Relaxed structures: amorphous Ge0.7Zr0.3O2 on 4H-SiC

The learned potential PET-MAD made the insulator by melting and quenching. DFT then relaxed each cell, the stacks only partly.

A periodic stack with two interfaces, and hydrogen caps where the channel is cut (C120Ge24H24O80Si120Zr10), relaxed in r2SCAN:
378
Lattice="9.2284 5.328 0 -9.2284 5.328 0 0 0 45.4788" pbc="T T T"
Si -1.538 2.637 0.014
Si -0.051 5.283 0.039
Si 1.529 2.607 0.066
Si 4.595 2.662 0.053
Si -6.13 5.325 0.055
Si -3.103 5.284 0.109
C 3.053 7.073 0.546
C -0.012 1.718 0.615
C 1.485 4.393 0.64
C 4.564 4.459 0.552
C -3.096 7.089 0.645
C -0.021 7.086 0.595
C 6.132 7.092 0.591
C -1.544 9.738 0.574
C 1.543 9.754 0.594
C -4.641 4.407 0.667
C -1.559 4.405 0.679
C -6.152 7.083 0.69
Si -0.003 1.76 2.511
Si -4.621 4.432 2.535
Si -1.538 4.431 2.539
Si 1.531 4.432 2.518
Si 4.601 4.451 2.48
Si -6.15 7.098 2.546
Si -3.077 7.105 2.523
Si -0.005 7.102 2.5
Si 3.075 7.093 2.477
Si 6.145 7.102 2.493
Si -1.536 9.762 2.489
Si 1.539 9.767 2.508
C -1.538 0.888 3.142
C 1.538 0.888 3.142
C -6.152 3.552 3.142
C -3.076 3.552 3.142
C 0 3.552 3.142
C 3.076 3.552 3.142
C 6.152 3.552 3.142
C -4.614 6.216 3.142
C -1.538 6.216 3.142
C 1.538 6.216 3.142
C 4.614 6.216 3.142
C 0 8.88 3.142
Si -1.538 0.888 5.036
Si 1.538 0.888 5.036
Si -6.152 3.552 5.036
Si -3.076 3.552 5.036
Si 0 3.552 5.036
Si 3.076 3.552 5.036
Si 6.152 3.552 5.036
Si -4.614 6.216 5.036
Si -1.538 6.216 5.036
Si 1.538 6.216 5.036
Si 4.614 6.216 5.036
Si 0 8.88 5.036
C -3.076 1.776 5.666
C 0 1.776 5.666
C 3.076 1.776 5.666
C -7.69 4.44 5.666
C -4.614 4.44 5.666
C -1.538 4.44 5.666
C 1.538 4.44 5.666
C 4.614 4.44 5.666
C 7.69 4.44 5.666
C -3.076 7.104 5.666
C 0 7.104 5.666
C 3.076 7.104 5.666
Si -3.076 1.776 7.554
Si 0 1.776 7.554
Si 3.076 1.776 7.554
Si -7.69 4.44 7.554
Si -4.614 4.44 7.554
Si -1.538 4.44 7.554
Si 1.538 4.44 7.554
Si 4.614 4.44 7.554
Si 7.69 4.44 7.554
Si -3.076 7.104 7.554
Si 0 7.104 7.554
Si 3.076 7.104 7.554
C 0 0 8.178
C -4.614 2.664 8.178
C -1.538 2.664 8.178
C 1.538 2.664 8.178
C 4.614 2.664 8.178
C -6.152 5.328 8.178
C -3.076 5.328 8.178
C 0 5.328 8.178
C 3.076 5.328 8.178
C 6.152 5.328 8.178
C -1.538 7.992 8.178
C 1.538 7.992 8.178
Si 0 0 10.071
Si -4.614 2.664 10.071
Si -1.538 2.664 10.071
Si 1.538 2.664 10.071
Si 4.614 2.664 10.071
Si -6.152 5.328 10.071
Si -3.076 5.328 10.071
Si 0 5.328 10.071
Si 3.076 5.328 10.071
Si 6.152 5.328 10.071
Si -1.538 7.992 10.071
Si 1.538 7.992 10.071
C -3.076 1.776 10.702
C 0 1.776 10.702
C 3.076 1.776 10.702
C -7.69 4.44 10.702
C -4.614 4.44 10.702
C -1.538 4.44 10.702
C 1.538 4.44 10.702
C 4.614 4.44 10.702
C 7.69 4.44 10.702
C -3.076 7.104 10.702
C 0 7.104 10.702
C 3.076 7.104 10.702
H -3.076 1.776 11.772
H 0 1.776 11.772
H 3.076 1.776 11.772
H -7.69 4.44 11.772
H -4.614 4.44 11.772
H -1.538 4.44 11.772
H 1.538 4.44 11.772
H 4.614 4.44 11.772
H 7.69 4.44 11.772
H -3.076 7.104 11.772
H 0 7.104 11.772
H 3.076 7.104 11.772
H -3.076 1.776 15.632
H 0 1.776 15.632
H 3.076 1.776 15.632
H -7.69 4.44 15.632
H -4.614 4.44 15.632
H -1.538 4.44 15.632
H 1.538 4.44 15.632
H 4.614 4.44 15.632
H 7.69 4.44 15.632
H -3.076 7.104 15.632
H 0 7.104 15.632
H 3.076 7.104 15.632
C -3.076 1.776 16.702
C 0 1.776 16.702
C 3.076 1.776 16.702
C -7.69 4.44 16.702
C -4.614 4.44 16.702
C -1.538 4.44 16.702
C 1.538 4.44 16.702
C 4.614 4.44 16.702
C 7.69 4.44 16.702
C -3.076 7.104 16.702
C 0 7.104 16.702
C 3.076 7.104 16.702
Si 0 0 17.333
Si -4.614 2.664 17.333
Si -1.538 2.664 17.333
Si 1.538 2.664 17.333
Si 4.614 2.664 17.333
Si -6.152 5.328 17.333
Si -3.076 5.328 17.333
Si 0 5.328 17.333
Si 3.076 5.328 17.333
Si 6.152 5.328 17.333
Si -1.538 7.992 17.333
Si 1.538 7.992 17.333
C 0 0 19.227
C -4.614 2.664 19.227
C -1.538 2.664 19.227
C 1.538 2.664 19.227
C 4.614 2.664 19.227
C -6.152 5.328 19.227
C -3.076 5.328 19.227
C 0 5.328 19.227
C 3.076 5.328 19.227
C 6.152 5.328 19.227
C -1.538 7.992 19.227
C 1.538 7.992 19.227
Si -3.076 1.776 19.85
Si 0 1.776 19.85
Si 3.076 1.776 19.85
Si -7.69 4.44 19.85
Si -4.614 4.44 19.85
Si -1.538 4.44 19.85
Si 1.538 4.44 19.85
Si 4.614 4.44 19.85
Si 7.69 4.44 19.85
Si -3.076 7.104 19.85
Si 0 7.104 19.85
Si 3.076 7.104 19.85
C -3.076 1.776 21.738
C 0 1.776 21.738
C 3.076 1.776 21.738
C -7.69 4.44 21.738
C -4.614 4.44 21.738
C -1.538 4.44 21.738
C 1.538 4.44 21.738
C 4.614 4.44 21.738
C 7.69 4.44 21.738
C -3.076 7.104 21.738
C 0 7.104 21.738
C 3.076 7.104 21.738
Si -1.538 0.888 22.369
Si 1.538 0.888 22.369
Si -6.152 3.552 22.369
Si -3.076 3.552 22.369
Si 0 3.552 22.369
Si 3.076 3.552 22.369
Si 6.152 3.552 22.369
Si -4.614 6.216 22.369
Si -1.538 6.216 22.369
Si 1.538 6.216 22.369
Si 4.614 6.216 22.369
Si 0 8.88 22.369
C -1.538 0.888 24.262
C 1.538 0.888 24.262
C -6.152 3.552 24.262
C -3.076 3.552 24.262
C 0 3.552 24.262
C 3.076 3.552 24.262
C 6.152 3.552 24.262
C -4.614 6.216 24.262
C -1.538 6.216 24.262
C 1.538 6.216 24.262
C 4.614 6.216 24.262
C 0 8.88 24.262
Si -3.063 1.779 24.884
Si -0.006 1.788 24.917
Si -7.68 4.439 24.885
Si -4.612 4.447 24.886
Si -1.536 4.44 24.886
Si 1.544 4.438 24.881
Si 4.613 4.445 24.911
Si -6.147 7.1 24.873
Si -3.072 7.112 24.901
Si 0.001 7.116 24.938
Si 3.072 7.1 24.875
Si -1.532 9.768 24.895
C -6.124 7.101 26.738
C 3.082 7.104 26.732
C -3.038 1.801 26.76
C 1.559 4.441 26.755
C -7.654 4.457 26.762
C -4.59 4.461 26.778
C -1.523 4.468 26.759
C 4.624 4.466 26.841
C 7.72 4.468 26.784
C -3.061 7.146 26.799
C -0.001 1.821 26.856
C 0.013 7.144 26.91
Si 4.629 7.982 27.299
Si 1.597 2.667 27.387
Si 4.614 2.669 27.414
Si -9.175 5.346 27.36
Si -6.125 5.34 27.385
Si 0.022 5.319 27.375
Si -3.042 5.369 27.38
Si 3.06 5.359 27.41
Si 6.188 5.377 27.389
Si -1.561 2.738 27.494
Si 1.62 8.035 27.473
Si -1.56 8.055 27.498
O 4.646 7.91 28.896
O 1.846 2.624 29.016
O 0.073 5.11 29.003
O -9.039 5.315 28.98
O -2.941 5.454 29.005
O 6.286 5.452 29.024
O -1.7 2.937 29.148
O -6.108 5.419 29.088
O 2.892 5.411 29.071
O -4.71 7.897 29.061
O 1.918 8.145 29.067
O -1.746 8.244 29.16
Ge -6.057 7.051 29.863
Ge -2.468 4.216 30.148
Ge 6.862 4.252 30.146
Ge 1.457 5.265 30.056
Zr 3.55 8.34 30.417
Ge -8.687 5.179 30.64
O -3.918 3.841 31.015
O 1.373 1.346 31.13
O 0.907 6.589 31.101
O 8.182 4.785 31.207
O 1.737 4.03 31.262
O 5.618 4.254 31.397
O -1.417 4.937 31.39
O 3.904 6.704 31.468
O -5.293 6.813 31.457
O 1.744 9.443 31.488
Ge -0.433 6.133 32.135
O -0.729 2.528 32.229
Ge 0.99 2.766 32.184
Ge 5.007 5.666 32.287
O -1.452 7.515 32.553
Ge -5.454 6.152 33.067
O 6.336 6.411 33.163
Ge 1.525 9.545 33.308
O -4.905 4.518 33.423
O 4.111 4.945 33.599
Ge -1.714 2.243 33.655
O 1.745 2.983 33.735
O 0.334 5.578 33.674
O -7.09 5.802 33.675
O -0.151 9.881 33.655
O 1.888 7.907 33.752
Ge -1.256 8.574 33.925
O -2.422 3.742 34.217
O -4.632 7.197 34.158
Ge 0.957 6.791 34.788
Zr 4.6 3.651 34.92
Ge -4.01 4 34.852
O -2.577 9.114 34.877
O -0.633 1.888 34.964
O -0.54 7.625 35.283
O 4.432 7.825 35.388
Zr 0.984 2.822 35.605
O -7.094 4.16 36.081
O 3 3.702 36.245
O 1.991 6.664 36.2
O -3.965 4.952 36.3
O 0.209 4.523 36.376
Ge 3.082 8.054 36.473
O -0.401 10.064 36.846
O 1.508 1.473 36.934
O 5.421 3.93 37.029
Zr -1.734 8.693 37.162
Ge -7.993 5.139 37.263
Ge 3.819 4.02 37.801
Ge -0.531 5.128 37.804
O -0.969 6.849 37.842
O 3.711 8.487 38.061
O -1.874 4.173 38.312
Zr -3.808 4.611 38.301
O 3.365 5.646 38.367
O -7.549 4.793 38.945
O -3.976 6.392 38.866
O -1.47 9 39.037
O 3.526 3.096 39.174
O 0.535 5.339 39.208
Ge 2.204 5.723 39.673
O 1.813 7.507 39.756
Ge 2.778 9.012 39.772
Zr -0.46 7.517 39.946
O -4.75 3.93 40.227
Zr -4.329 7.629 40.51
O -2.133 6.981 40.727
O 5.791 3.994 41.163
O 2.534 5.194 41.256
O -1.521 1.33 41.471
O 3.071 2.059 41.46
O -0.25 9.074 41.503
O -6.741 4.122 41.633
O 0.109 6.356 41.732
O 0.402 3.597 41.844
O -2.387 4.081 41.792
O -4.015 6.164 41.971
Ge -1.15 2.873 42.2
Zr 7.204 4.852 42.157
Zr -4.468 4.283 42.392
Ge 1.19 5.089 42.509
Zr -1.864 6.152 42.577
Ge 1.041 9.268 42.679
Ge 3.113 1.852 43.136
O 0.094 10.437 43.717
O -4.639 2.855 43.792
O 2.524 5.257 43.76
O 6.257 5.295 43.815
O -6.03 5.455 43.827
O -1.682 7.846 43.773
O 1.49 8.025 43.803
O 1.653 2.447 43.915
O -1.435 2.568 43.892
O 4.476 2.643 43.9
O -0.198 5.242 43.869
O -3.112 5.194 43.975
Si 2.943 5.292 45.357
Si 6.14 5.318 45.432
Si -1.582 7.953 45.428
Si 4.599 7.987 45.42
Si 0.006 10.605 45.423
Si 1.519 7.973 45.46

A periodic stack with two interfaces, and hydrogen caps where the channel is cut (C120Ge24H24O80Si120Zr10), relaxed in r2SCAN:
378
Lattice="9.2284 5.328 0 -9.2284 5.328 0 0 0 45.8424" pbc="T T T"
Si -0.022 0.02 -0.002
Si -1.544 2.664 0.004
Si 1.536 2.671 0.046
Si -6.165 5.331 0.027
Si 3.055 5.335 0.02
Si -4.636 7.953 -0.003
Si -1.558 8.034 0.052
Si 1.505 8.006 0.081
C 4.619 4.431 0.539
C -3.117 1.799 0.583
C -0.006 1.789 0.642
C -4.607 4.437 0.555
C -1.523 4.442 0.577
C -7.709 4.457 0.62
C -3.091 7.085 0.603
C 3.063 7.112 0.647
C 3.07 1.776 0.666
C 1.531 4.441 0.652
C 7.684 4.471 0.668
C -0.032 7.11 0.656
Si -0.002 1.777 2.518
Si -7.697 4.444 2.516
Si -4.609 4.435 2.481
Si -1.533 4.44 2.497
Si 1.534 4.44 2.523
Si 4.618 4.437 2.489
Si 7.691 4.449 2.526
Si -6.151 7.104 2.531
Si -3.082 7.095 2.503
Si -0.007 7.101 2.526
Si 3.08 7.106 2.516
Si 6.14 7.109 2.488
C -1.538 0.888 3.142
C 1.538 0.888 3.142
C -6.152 3.552 3.142
C -3.076 3.552 3.142
C 0 3.552 3.142
C 3.076 3.552 3.142
C 6.152 3.552 3.142
C -4.614 6.216 3.142
C -1.538 6.216 3.142
C 1.538 6.216 3.142
C 4.614 6.216 3.142
C 0 8.88 3.142
Si -1.538 0.888 5.036
Si 1.538 0.888 5.036
Si -6.152 3.552 5.036
Si -3.076 3.552 5.036
Si 0 3.552 5.036
Si 3.076 3.552 5.036
Si 6.152 3.552 5.036
Si -4.614 6.216 5.036
Si -1.538 6.216 5.036
Si 1.538 6.216 5.036
Si 4.614 6.216 5.036
Si 0 8.88 5.036
C -3.076 1.776 5.666
C 0 1.776 5.666
C 3.076 1.776 5.666
C -7.69 4.44 5.666
C -4.614 4.44 5.666
C -1.538 4.44 5.666
C 1.538 4.44 5.666
C 4.614 4.44 5.666
C 7.69 4.44 5.666
C -3.076 7.104 5.666
C 0 7.104 5.666
C 3.076 7.104 5.666
Si -3.076 1.776 7.554
Si 0 1.776 7.554
Si 3.076 1.776 7.554
Si -7.69 4.44 7.554
Si -4.614 4.44 7.554
Si -1.538 4.44 7.554
Si 1.538 4.44 7.554
Si 4.614 4.44 7.554
Si 7.69 4.44 7.554
Si -3.076 7.104 7.554
Si 0 7.104 7.554
Si 3.076 7.104 7.554
C 0 0 8.178
C -4.614 2.664 8.178
C -1.538 2.664 8.178
C 1.538 2.664 8.178
C 4.614 2.664 8.178
C -6.152 5.328 8.178
C -3.076 5.328 8.178
C 0 5.328 8.178
C 3.076 5.328 8.178
C 6.152 5.328 8.178
C -1.538 7.992 8.178
C 1.538 7.992 8.178
Si 0 0 10.071
Si -4.614 2.664 10.071
Si -1.538 2.664 10.071
Si 1.538 2.664 10.071
Si 4.614 2.664 10.071
Si -6.152 5.328 10.071
Si -3.076 5.328 10.071
Si 0 5.328 10.071
Si 3.076 5.328 10.071
Si 6.152 5.328 10.071
Si -1.538 7.992 10.071
Si 1.538 7.992 10.071
C -3.076 1.776 10.702
C 0 1.776 10.702
C 3.076 1.776 10.702
C -7.69 4.44 10.702
C -4.614 4.44 10.702
C -1.538 4.44 10.702
C 1.538 4.44 10.702
C 4.614 4.44 10.702
C 7.69 4.44 10.702
C -3.076 7.104 10.702
C 0 7.104 10.702
C 3.076 7.104 10.702
H -3.076 1.776 11.772
H 0 1.776 11.772
H 3.076 1.776 11.772
H -7.69 4.44 11.772
H -4.614 4.44 11.772
H -1.538 4.44 11.772
H 1.538 4.44 11.772
H 4.614 4.44 11.772
H 7.69 4.44 11.772
H -3.076 7.104 11.772
H 0 7.104 11.772
H 3.076 7.104 11.772
H -3.076 1.776 15.632
H 0 1.776 15.632
H 3.076 1.776 15.632
H -7.69 4.44 15.632
H -4.614 4.44 15.632
H -1.538 4.44 15.632
H 1.538 4.44 15.632
H 4.614 4.44 15.632
H 7.69 4.44 15.632
H -3.076 7.104 15.632
H 0 7.104 15.632
H 3.076 7.104 15.632
C -3.076 1.776 16.702
C 0 1.776 16.702
C 3.076 1.776 16.702
C -7.69 4.44 16.702
C -4.614 4.44 16.702
C -1.538 4.44 16.702
C 1.538 4.44 16.702
C 4.614 4.44 16.702
C 7.69 4.44 16.702
C -3.076 7.104 16.702
C 0 7.104 16.702
C 3.076 7.104 16.702
Si 0 0 17.333
Si -4.614 2.664 17.333
Si -1.538 2.664 17.333
Si 1.538 2.664 17.333
Si 4.614 2.664 17.333
Si -6.152 5.328 17.333
Si -3.076 5.328 17.333
Si 0 5.328 17.333
Si 3.076 5.328 17.333
Si 6.152 5.328 17.333
Si -1.538 7.992 17.333
Si 1.538 7.992 17.333
C 0 0 19.227
C -4.614 2.664 19.227
C -1.538 2.664 19.227
C 1.538 2.664 19.227
C 4.614 2.664 19.227
C -6.152 5.328 19.227
C -3.076 5.328 19.227
C 0 5.328 19.227
C 3.076 5.328 19.227
C 6.152 5.328 19.227
C -1.538 7.992 19.227
C 1.538 7.992 19.227
Si -3.076 1.776 19.85
Si 0 1.776 19.85
Si 3.076 1.776 19.85
Si -7.69 4.44 19.85
Si -4.614 4.44 19.85
Si -1.538 4.44 19.85
Si 1.538 4.44 19.85
Si 4.614 4.44 19.85
Si 7.69 4.44 19.85
Si -3.076 7.104 19.85
Si 0 7.104 19.85
Si 3.076 7.104 19.85
C -3.076 1.776 21.738
C 0 1.776 21.738
C 3.076 1.776 21.738
C -7.69 4.44 21.738
C -4.614 4.44 21.738
C -1.538 4.44 21.738
C 1.538 4.44 21.738
C 4.614 4.44 21.738
C 7.69 4.44 21.738
C -3.076 7.104 21.738
C 0 7.104 21.738
C 3.076 7.104 21.738
Si -1.538 0.888 22.369
Si 1.538 0.888 22.369
Si -6.152 3.552 22.369
Si -3.076 3.552 22.369
Si 0 3.552 22.369
Si 3.076 3.552 22.369
Si 6.152 3.552 22.369
Si -4.614 6.216 22.369
Si -1.538 6.216 22.369
Si 1.538 6.216 22.369
Si 4.614 6.216 22.369
Si 0 8.88 22.369
C -1.538 0.888 24.262
C 1.538 0.888 24.262
C -6.152 3.552 24.262
C -3.076 3.552 24.262
C 0 3.552 24.262
C 3.076 3.552 24.262
C 6.152 3.552 24.262
C -4.614 6.216 24.262
C -1.538 6.216 24.262
C 1.538 6.216 24.262
C 4.614 6.216 24.262
C 0 8.88 24.262
Si -3.072 1.778 24.911
Si 0.003 1.778 24.908
Si 3.07 1.772 24.873
Si -4.607 4.433 24.869
Si -1.538 4.433 24.891
Si 1.553 4.437 24.879
Si 4.619 4.441 24.923
Si -3.081 7.106 24.895
Si -0.004 7.107 24.887
Si 3.076 7.109 24.874
Si -1.536 9.758 24.932
Si 1.531 9.762 24.86
C -4.592 4.42 26.746
C 1.591 4.436 26.749
C -6.169 7.073 26.742
C 3.074 7.126 26.745
C 1.521 9.746 26.712
C -3.063 1.782 26.831
C 0.012 1.782 26.823
C -1.526 4.431 26.788
C -3.1 7.102 26.787
C -0.01 7.098 26.78
C 4.631 4.445 26.854
C -1.525 9.739 26.877
Si -6.165 5.276 27.298
Si 0.049 5.311 27.326
Si 4.562 2.636 27.411
Si 1.578 2.669 27.399
Si -9.182 5.318 27.426
Si -3.075 5.323 27.361
Si 3.093 5.378 27.417
Si 1.522 7.994 27.357
Si 4.606 7.987 27.388
Si -1.517 2.665 27.462
Si 6.182 5.337 27.497
Si -1.562 7.926 27.468
O -6.186 5.034 28.885
O 0.169 5.205 28.924
O -8.977 5.342 29.042
O -3.141 5.322 29.015
O 3.107 5.64 29.04
O -4.858 7.829 29.017
O 1.554 7.995 29.029
O 1.652 2.764 29.076
O 6.295 5.536 29.12
O -1.621 7.706 29.116
O 4.485 8 29.091
O -1.428 2.674 29.151
Ge 2.95 7.238 29.903
Ge 3.117 2.599 30.31
Zr -0.067 3.858 30.326
Zr -4.732 4.703 30.336
Ge -2.155 6.563 30.352
Zr -7.898 4.755 30.618
Zr 6.928 6.532 30.703
O -6.365 6.259 30.91
O -1.254 5.228 31
O 2.95 8.852 30.964
O -3.796 6.329 31.157
O 4.376 3.453 31.281
O 8.299 5.128 31.313
O 1.776 3.474 31.38
O 2.679 6.397 31.446
O -3.436 3.479 31.507
O -0.725 2.339 31.766
O -1.979 7.654 31.838
O 0.574 8.303 31.927
O 5.589 5.908 32.024
Ge 4.726 4.52 32.604
Ge 1.515 6.972 32.635
O -7.951 5.561 32.732
Ge -3.509 7.105 32.826
O 0.682 5.401 32.91
Zr -1.079 9.206 32.891
Ge 0.058 1.491 33.103
Ge 1.784 4.052 33.078
Ge -3.428 4.059 33.192
O 6.01 3.571 33.47
O -5.172 4.268 33.519
O -5.163 7.123 33.492
O 3.32 4.66 33.649
O -2.787 5.671 33.578
O 1.092 2.68 33.96
O 8.178 5.817 34.006
Zr -6.273 5.689 34.204
O -2.742 2.937 34.297
O 1.981 7.38 34.263
O -0.317 8.668 34.678
Ge 0.718 7.467 35.533
O -7.874 5.471 35.581
O -0.222 6.02 35.729
Zr 8.419 5.208 36.14
Zr -2.927 2.765 36.276
O -5.522 5.878 36.262
O 6.764 6.181 36.404
O -2.691 4.924 36.566
O -4.837 3.05 36.757
O -0.999 3.262 36.977
O 1.618 7.798 36.969
O -3.474 7.55 37.148
O -0.954 8.845 37.111
Ge -0.767 5.152 37.193
Ge -7.26 6.001 37.207
Ge -4.008 5.886 37.261
O 0.125 0.93 37.615
O 2.13 2.323 37.77
Ge 3.004 8.462 37.798
O 0.703 4.592 38.038
Ge 0.431 2.827 38.128
Ge -1.997 7.862 38.066
O -6.858 4.712 38.375
O -1.29 6.316 38.432
O -4.302 5.192 38.824
O 4.568 5.125 39.319
O 3.389 7.606 39.253
O -2.854 2.057 39.356
O -2.345 8.769 39.49
O -0.12 2.615 39.811
O -4.969 7.629 39.76
Ge 4.781 6.754 39.862
Ge 5.225 3.679 40.036
Zr -5.343 5.775 40.494
Ge -1.622 2.336 40.602
O -2.16 3.658 41.634
O -5.644 4.072 41.572
O 4.916 6.933 41.594
O -1.396 1.003 41.743
O 5.603 3.901 41.737
O 2.691 1.567 41.791
O -3.822 6.078 41.834
O 2.258 6.898 42.071
O -1.395 6.562 42.153
Ge -2.371 5.155 42.403
Ge 3.716 7.917 42.428
Zr -2.91 7.8 42.818
Ge -1.524 0.965 43.466
Ge -6.342 6.99 43.455
Ge 1.561 6.338 43.551
O -2.9 5.326 44.122
O -4.737 7.756 44.138
O 4.393 8.016 44.084
O -0.138 0.133 44.194
O -1.531 2.575 44.2
O 1.665 2.635 44.247
O -6.226 5.432 44.239
O 0.173 5.423 44.171
O 2.922 5.416 44.236
O 6.308 5.442 44.163
O 1.45 7.937 44.299
O -1.71 8.208 44.301
Si 4.548 7.993 45.727
Si -3.046 5.311 45.764
Si 0.019 5.346 45.834
Si 6.169 5.351 45.814
